Relaxed structures from a DFT study of the midpoint of the slip by 1/6[11-2] on (111) in a random fcc Ir0.75Pt0.25 alloy

They can include metastable forms and reference structures, such as a clean host or a free molecule. Learned potentials proposed many of the starting structures, and made any amorphous part.

The alloy (54 Ir and 18 Pt atoms), relaxed in r2SCAN with the slip held at 50% of its length:
72
Lattice="8.2069 -4.7383 0 0 9.4765 0 0.6839 0.3949 13.4768" pbc="T T T"
Ir 5.463 -1.542 1.138
Ir 1.389 0.792 1.079
Ir 4.113 0.769 1.143
Ir 6.858 0.76 1.143
Ir 2.701 3.152 1.112
Pt 4.091 5.547 1.133
Pt 6.856 5.529 1.139
Ir 1.345 5.551 1.135
Ir 2.738 7.904 1.127
Ir 8.241 -1.537 1.158
Pt 5.469 3.14 1.154
Ir 8.248 3.154 1.158
Ir 4.125 -0.815 3.346
Ir 6.841 -0.789 3.331
Ir 5.512 1.569 3.346
Ir 1.37 3.982 3.349
Pt 8.203 -3.148 3.367
Ir 8.191 1.546 3.373
Pt 2.762 1.595 3.358
Ir 6.812 3.927 3.395
Ir 4.12 3.974 3.358
Ir 2.729 6.328 3.362
Ir 5.441 6.327 3.408
Pt 1.363 8.673 3.369
Ir 6.843 -2.398 5.573
Ir 2.697 -0.04 5.601
Pt 5.484 -0.016 5.565
Ir 8.197 0.002 5.585
Ir 1.358 2.351 5.619
Pt 4.117 2.383 5.603
Ir 6.866 2.392 5.593
Pt 2.718 4.741 5.593
Ir 8.198 4.734 5.639
Ir 5.505 4.762 5.615
Ir 1.347 7.107 5.613
Ir 4.071 7.091 5.574
Pt 5.447 -1.604 7.803
Pt 8.215 -1.571 7.819
Ir 1.366 0.781 7.826
Pt 4.083 0.787 7.826
Ir 6.859 0.832 7.785
Ir 5.499 3.193 7.828
Ir 8.209 3.172 7.829
Ir 1.378 5.545 7.832
Ir 4.104 5.516 7.837
Ir 6.852 5.503 7.83
Ir 2.694 7.871 7.816
Ir 2.741 3.171 7.866
Ir 8.217 -3.208 10.042
Ir 4.082 -0.822 10.04
Ir 2.693 1.614 10.033
Ir 4.081 3.962 10.047
Ir 6.816 3.986 10.023
Ir 2.76 6.315 10.043
Ir 5.465 6.287 10.046
Pt 6.832 -0.787 10.075
Pt 5.454 1.595 10.086
Pt 8.253 1.581 10.06
Ir 1.389 3.927 10.081
Ir 1.379 8.71 10.064
Pt 3.428 0.389 12.332
Ir 6.134 5.138 12.325
Ir 4.786 -1.986 12.354
Pt 7.525 -1.984 12.383
Ir 0.698 0.38 12.373
Ir 6.153 0.408 12.443
Ir 2.055 2.778 12.4
Ir 4.76 2.798 12.406
Pt 7.511 2.771 12.373
Ir 0.703 5.119 12.418
Ir 3.412 5.123 12.382
Ir 2.066 7.482 12.383

The alloy (54 Ir and 18 Pt atoms), relaxed in r2SCAN with the slip held at 50% of its length:
72
Lattice="8.2071 -4.7384 0 0 9.4768 0 -0.6839 0.3949 13.4757" pbc="T T T"
Pt 2.085 -1.17 1.231
Pt 6.146 1.179 1.242
Ir 6.167 -3.549 1.32
Ir 4.804 -1.198 1.271
Ir 7.504 -1.237 1.316
Ir 0.672 1.211 1.277
Ir 3.395 1.204 1.276
Ir 2.042 3.538 1.303
Ir 4.764 3.556 1.307
Ir 7.498 3.573 1.273
Pt 0.703 5.919 1.252
Ir 3.469 5.902 1.261
Pt 4.784 -2.753 3.505
Ir 7.527 -2.747 3.524
Pt 0.673 -0.379 3.521
Ir 6.159 -0.388 3.489
Ir 3.455 -0.345 3.502
Ir 2.067 1.981 3.497
Ir 4.784 1.985 3.543
Ir 7.49 1.976 3.531
Ir 0.671 4.308 3.483
Ir 3.419 4.292 3.473
Ir 6.165 4.309 3.479
Pt 2.04 6.708 3.517
Ir 6.178 -1.969 5.73
Ir 3.422 -1.923 5.713
Ir 2.066 0.41 5.73
Ir 4.761 0.41 5.712
Pt 7.505 0.39 5.741
Ir 0.69 2.724 5.726
Ir 3.417 2.74 5.744
Ir 6.151 2.773 5.738
Pt 2.045 5.12 5.738
Pt 4.81 5.13 5.733
Ir 7.54 -4.337 5.754
Ir 0.66 7.517 5.755
Ir 0.687 1.21 7.94
Ir 7.477 3.547 7.948
Ir 6.203 -3.573 7.955
Pt 4.819 -1.163 7.952
Ir 7.55 -1.179 7.969
Ir 3.415 1.212 7.969
Ir 6.151 1.214 7.982
Ir 2.038 3.521 7.98
Ir 4.787 3.523 7.983
Ir 0.649 5.927 8
Pt 3.413 5.902 7.981
Pt 2.044 8.291 7.959
Pt 7.522 -2.743 10.207
Pt 0.679 -0.391 10.183
Ir 3.424 -0.368 10.217
Ir 6.149 -0.356 10.195
Ir 2.082 1.997 10.2
Ir 4.798 1.977 10.201
Ir 7.525 1.971 10.191
Ir 0.702 4.343 10.161
Ir 3.414 4.298 10.185
Ir 6.137 4.304 10.172
Ir 2.026 6.687 10.217
Pt 4.779 6.708 10.211
Ir 3.42 -1.936 12.435
Ir 2.061 0.419 12.396
Ir 4.744 0.369 12.393
Pt 7.48 0.379 12.425
Ir 0.694 2.729 12.44
Ir 3.441 2.731 12.416
Ir 6.179 2.784 12.402
Pt 2.038 5.138 12.444
Ir 0.687 7.526 12.371
Ir 7.559 -4.352 12.462
Ir 6.162 -1.968 12.466
Pt 4.797 5.136 12.462

The alloy (54 Ir and 18 Pt atoms), relaxed in r2SCAN with the slip held at 50% of its length:
72
Lattice="8.2071 -4.7384 0 0 9.4768 0 0 -0.7897 13.4768" pbc="T T T"
Ir 8.161 3.187 1.125
Ir 4.144 5.517 1.137
Ir 6.865 -3.954 1.153
Pt 2.763 -1.595 1.165
Ir 5.507 -1.592 1.164
Ir 1.37 0.797 1.179
Ir 4.085 0.799 1.164
Pt 6.808 0.794 1.209
Ir 0.003 3.115 1.191
Ir 2.742 3.15 1.189
Ir 5.449 3.192 1.176
Pt 1.351 5.52 1.191
Ir 4.136 -1.553 3.512
Ir 6.838 -1.562 3.48
Ir 0.005 0.808 3.51
Ir 2.739 0.796 3.509
Ir 5.461 0.788 3.548
Ir 4.106 3.112 3.477
Ir 6.834 3.129 3.475
Ir 1.36 3.154 3.475
Pt 2.743 5.531 3.49
Pt 5.489 5.539 3.463
Pt 1.345 7.912 3.472
Ir 8.174 0.768 3.565
Ir 6.861 -3.161 5.718
Ir 2.744 -0.775 5.719
Ir 5.444 -0.77 5.711
Pt 8.187 -0.799 5.743
Ir 1.376 1.542 5.721
Ir 4.1 1.56 5.735
Ir 6.835 1.595 5.728
Pt 2.726 3.931 5.74
Pt 5.496 3.944 5.733
Ir 4.109 6.367 5.7
Ir 0.02 8.696 5.721
Ir 1.35 6.332 5.751
Pt 5.507 -2.342 7.937
Ir 1.366 0.018 7.921
Ir 0.03 2.372 7.948
Ir 8.16 2.369 7.931
Ir 6.884 4.718 7.94
Ir 4.095 0.023 7.952
Ir 6.837 0.035 7.972
Ir 2.719 2.328 7.987
Ir 5.466 2.336 7.983
Ir 1.338 4.744 7.987
Pt 4.1 4.72 7.956
Pt 2.729 7.112 7.954
Pt 8.203 -3.925 10.191
Ir 4.111 -1.556 10.223
Ir 6.839 -1.543 10.188
Ir 2.773 0.808 10.19
Ir 5.483 0.784 10.186
Ir 4.095 3.115 10.181
Ir 6.825 3.118 10.169
Ir 1.382 3.161 10.155
Ir 0.004 5.524 10.179
Ir 2.709 5.504 10.208
Pt 5.453 5.533 10.196
Pt 1.361 7.905 10.183
Ir 2.736 -0.764 12.403
Ir 5.429 -0.804 12.413
Pt 8.194 -0.8 12.399
Ir 1.381 1.548 12.441
Ir 4.116 1.531 12.427
Ir 6.85 1.581 12.398
Pt 2.75 3.944 12.412
Pt 5.498 3.936 12.412
Ir 1.353 6.358 12.393
Ir 4.092 6.359 12.418
Ir 0.022 8.689 12.447
Ir 6.84 -3.146 12.453

The alloy (54 Ir and 18 Pt atoms), relaxed in r2SCAN with the slip held at 50% of its length:
72
Lattice="8.2071 -4.7384 0 0 9.4768 0 0.6839 0.3949 13.4753" pbc="T T T"
Ir 8.172 3.177 1.133
Ir 5.488 -1.588 1.152
Ir 8.204 -1.633 1.18
Ir 1.373 0.811 1.162
Ir 4.093 0.815 1.165
Pt 6.804 0.786 1.153
Ir 2.744 3.145 1.171
Ir 5.459 3.172 1.175
Pt 1.349 5.517 1.154
Ir 4.145 5.511 1.163
Ir 6.876 5.526 1.188
Pt 2.748 7.906 1.155
Ir 8.2 -3.14 3.399
Ir 6.861 -0.775 3.408
Ir 4.12 -0.749 3.409
Ir 2.745 1.576 3.383
Ir 5.474 1.59 3.394
Ir 8.17 1.586 3.383
Ir 1.375 3.915 3.372
Ir 4.101 3.89 3.364
Ir 6.827 3.914 3.361
Pt 2.737 6.31 3.419
Pt 5.476 6.339 3.402
Pt 1.354 8.705 3.421
Ir 7.524 -1.979 5.702
Ir 4.77 -1.928 5.712
Ir 3.413 0.411 5.719
Ir 6.112 0.407 5.7
Ir 2.064 2.733 5.714
Ir 4.805 2.737 5.718
Ir 7.546 2.777 5.708
Pt 0.65 5.126 5.692
Pt 3.411 5.116 5.718
Pt 6.184 5.123 5.716
Ir 0.711 0.405 5.757
Ir 2.058 7.535 5.773
Pt 6.204 -1.158 7.937
Ir 2.05 1.204 7.922
Ir 4.775 1.207 7.948
Ir 7.517 1.218 7.948
Ir 0.714 3.56 7.93
Ir 0.627 8.285 7.917
Ir 7.565 -3.568 7.957
Pt 3.421 -1.179 7.965
Ir 3.396 3.517 7.957
Ir 6.147 3.519 7.951
Ir 2.023 5.924 7.976
Pt 4.791 5.905 7.961
Ir 2.07 4.345 10.14
Ir 0.688 6.711 10.148
Pt 6.141 -2.758 10.198
Pt 2.041 -0.39 10.181
Ir 4.794 -0.368 10.205
Ir 7.521 -0.351 10.168
Pt 0.681 2 10.185
Ir 3.45 1.987 10.18
Ir 6.167 1.97 10.174
Ir 4.784 4.293 10.153
Ir 7.505 4.298 10.158
Ir 3.393 6.69 10.198
Ir 7.521 -1.963 12.448
Ir 4.775 -1.94 12.414
Ir 3.423 0.418 12.412
Ir 6.103 0.378 12.398
Ir 2.065 2.736 12.426
Ir 4.799 2.736 12.405
Ir 7.533 2.771 12.39
Pt 0.662 5.113 12.37
Pt 3.442 5.127 12.397
Pt 6.191 5.123 12.422
Ir 2.039 7.531 12.392
Ir 0.709 0.401 12.45

The alloy (54 Ir and 18 Pt atoms), relaxed in r2SCAN with the slip held at 50% of its length:
72
Lattice="8.2071 -4.7384 0 0 9.4768 0 -0.6839 0.3949 13.4744" pbc="T T T"
Pt 2.756 -1.57 1.132
Ir 5.484 -1.584 1.138
Ir 1.37 0.814 1.148
Ir -0.033 7.915 1.133
Ir 6.873 -3.955 1.168
Ir 4.086 0.811 1.153
Pt 6.811 0.791 1.164
Ir -0.008 3.106 1.179
Ir 2.741 3.14 1.163
Ir 5.458 3.166 1.171
Pt 1.356 5.525 1.166
Ir 4.146 5.509 1.158
Ir 4.1 3.891 3.345
Pt 5.493 -3.155 3.371
Pt 1.358 -0.778 3.38
Ir 6.842 -0.781 3.387
Ir 4.134 -0.747 3.39
Ir -0.003 1.603 3.401
Ir 2.737 1.594 3.388
Ir 5.461 1.595 3.41
Ir 1.358 3.909 3.357
Ir 6.832 3.929 3.367
Ir -0.034 6.326 3.419
Pt 2.746 6.297 3.404
Ir 6.851 -2.357 5.627
Ir 4.1 -2.307 5.594
Ir 0.03 -0.001 5.621
Ir 2.745 0.015 5.609
Ir 5.457 0.005 5.576
Ir 1.373 2.324 5.599
Ir 4.117 2.331 5.602
Ir 6.85 2.384 5.603
Pt -0.02 4.739 5.64
Pt 2.714 4.713 5.619
Pt 5.465 4.754 5.641
Ir 1.36 7.124 5.621
Ir 6.189 -3.57 7.944
Pt 2.061 -1.186 7.938
Pt 4.841 -1.164 7.907
Ir 0.672 1.212 7.913
Ir 3.408 1.216 7.943
Ir 6.154 1.224 7.931
Ir 7.492 3.545 7.931
Pt 3.422 5.895 7.91
Ir 7.542 -1.186 7.957
Ir 2.018 3.518 7.974
Ir 4.777 3.534 7.964
Ir 0.656 5.919 7.965
Ir 7.532 1.968 10.142
Ir 0.71 4.34 10.14
Ir 3.42 4.3 10.141
Ir 6.147 4.292 10.149
Pt 7.511 -2.741 10.183
Pt 0.671 -0.383 10.183
Ir 3.423 -0.363 10.195
Ir 6.15 -0.352 10.156
Ir 2.092 1.981 10.166
Ir 4.806 1.964 10.167
Ir 2.018 6.699 10.191
Pt 4.756 6.723 10.176
Ir 7.54 -4.338 12.441
Ir 6.154 -1.96 12.432
Ir 3.412 -1.941 12.391
Ir 2.055 0.419 12.389
Ir 4.742 0.377 12.38
Pt 7.508 0.38 12.369
Ir 0.697 2.742 12.415
Ir 3.43 2.733 12.395
Ir 6.163 2.766 12.389
Pt 2.078 5.13 12.388
Pt 4.821 5.121 12.401
Ir 0.661 7.528 12.378

The alloy (54 Ir and 18 Pt atoms), relaxed in r2SCAN with the slip held at 50% of its length:
72
Lattice="8.2071 -4.7384 0 0 9.4768 0 0 -0.7897 13.4735" pbc="T T T"
Ir 6.872 -3.951 1.147
Pt 2.757 -1.566 1.117
Ir 5.489 -1.586 1.123
Ir 1.366 0.812 1.129
Ir 4.082 0.809 1.144
Pt 6.808 0.793 1.149
Ir 8.169 3.176 1.128
Ir 4.151 5.512 1.134
Ir 8.205 -1.632 1.16
Ir 2.74 3.138 1.163
Ir 5.453 3.161 1.168
Pt 1.361 5.523 1.157
Ir 4.094 3.899 3.35
Pt 5.478 -3.151 3.36
Ir 8.206 -3.143 3.382
Pt 1.361 -0.782 3.378
Ir 6.843 -0.786 3.376
Ir 4.139 -0.744 3.383
Ir 2.745 1.596 3.378
Ir 5.467 1.597 3.395
Ir 8.178 1.586 3.401
Ir 1.35 3.908 3.358
Ir 6.839 3.926 3.366
Pt 2.737 6.301 3.397
Ir 6.857 -2.367 5.603
Ir 4.102 -2.301 5.583
Ir 0.021 0.001 5.616
Ir 2.749 0.021 5.597
Ir 5.447 0.016 5.578
Pt 8.191 -0.005 5.611
Ir 1.371 2.325 5.594
Ir 4.111 2.337 5.611
Ir 6.839 2.368 5.607
Pt 2.725 4.723 5.616
Pt 5.486 4.74 5.603
Ir 1.347 7.128 5.634
Ir 6.888 -3.961 7.793
Pt 2.728 -1.577 7.831
Pt 5.51 -1.591 7.841
Ir 1.37 0.8 7.806
Ir 4.106 0.813 7.823
Ir 6.837 0.812 7.845
Ir 2.72 3.139 7.847
Ir 0.044 3.162 7.843
Ir 8.143 3.166 7.801
Ir 5.469 3.155 7.858
Ir 1.328 5.534 7.863
Pt 4.088 5.505 7.851
Pt 0.004 0.815 10.144
Ir 4.091 3.147 10.136
Ir 1.381 3.164 10.141
Pt 5.465 5.544 10.147
Pt 1.357 7.899 10.149
Ir 4.116 -1.567 10.196
Ir 6.838 -1.539 10.16
Ir 2.778 0.793 10.17
Ir 5.476 0.782 10.164
Ir 6.824 3.116 10.161
Ir 0.001 5.504 10.162
Ir 2.699 5.506 10.176
Ir 6.84 -3.154 12.415
Ir 2.739 -0.763 12.372
Ir 5.428 -0.799 12.374
Pt 8.188 -0.813 12.374
Ir 1.384 1.552 12.397
Ir 4.113 1.554 12.391
Ir 6.844 1.595 12.376
Pt 2.755 3.943 12.388
Pt 5.502 3.937 12.402
Ir 1.352 6.344 12.377
Ir 4.097 6.353 12.381
Ir 0.02 8.683 12.426

The alloy (54 Ir and 18 Pt atoms), relaxed in r2SCAN with the slip held at 50% of its length:
72
Lattice="8.2071 -4.7384 0 0 9.4768 0 0.6839 0.3949 13.4765" pbc="T T T"
Ir 5.489 -1.589 1.115
Ir 8.206 -1.625 1.147
Ir 1.364 0.813 1.129
Ir 4.078 0.811 1.137
Pt 6.816 0.794 1.133
Ir 2.739 3.138 1.14
Ir 5.452 3.16 1.136
Ir 8.163 3.171 1.109
Ir 4.148 5.505 1.131
Pt 2.76 7.913 1.128
Pt 1.37 5.524 1.152
Ir 6.869 5.528 1.156
Ir 1.354 3.906 3.342
Ir 4.101 3.894 3.328
Ir 6.835 3.924 3.341
Ir 8.207 -3.139 3.378
Ir 6.841 -0.78 3.353
Ir 4.136 -0.743 3.374
Ir 2.742 1.594 3.364
Ir 5.466 1.59 3.392
Ir 8.177 1.583 3.386
Pt 2.743 6.305 3.392
Pt 5.48 6.329 3.352
Pt 1.357 8.698 3.364
Ir 6.86 -2.369 5.592
Ir 2.749 0.016 5.606
Ir 5.445 0.016 5.579
Pt 8.187 -0.006 5.609
Ir 1.373 2.33 5.587
Ir 4.106 2.343 5.597
Ir 6.838 2.378 5.587
Pt 2.72 4.719 5.597
Pt 5.491 4.736 5.595
Ir 8.234 4.748 5.615
Ir 1.346 7.126 5.617
Ir 4.106 7.162 5.581
Pt 5.502 -1.56 7.811
Ir 8.239 -1.582 7.832
Ir 1.371 0.81 7.807
Ir 4.111 0.816 7.832
Ir 6.838 0.82 7.834
Ir 2.721 3.123 7.834
Ir 5.468 3.136 7.843
Ir 8.154 3.158 7.793
Pt 4.097 5.509 7.828
Ir 6.886 5.509 7.812
Pt 2.714 7.901 7.825
Ir 1.339 5.532 7.858
Ir 5.483 1.569 10.028
Ir 8.198 1.578 10.013
Ir 1.39 3.947 10.027
Ir 4.102 3.909 10.049
Ir 6.816 3.901 10.019
Pt 8.209 -3.135 10.082
Ir 4.096 -0.766 10.094
Ir 6.846 -0.745 10.069
Ir 2.774 1.584 10.052
Ir 2.714 6.298 10.053
Pt 5.456 6.339 10.084
Pt 1.36 8.69 10.079
Pt 0.651 5.116 12.327
Ir 7.51 -1.965 12.411
Ir 4.783 -1.937 12.415
Ir 0.714 0.399 12.444
Ir 3.408 0.412 12.37
Ir 6.108 0.389 12.375
Ir 2.058 2.733 12.389
Ir 4.808 2.733 12.377
Ir 7.543 2.775 12.364
Pt 3.428 5.129 12.356
Pt 6.188 5.112 12.373
Ir 2.062 7.537 12.38
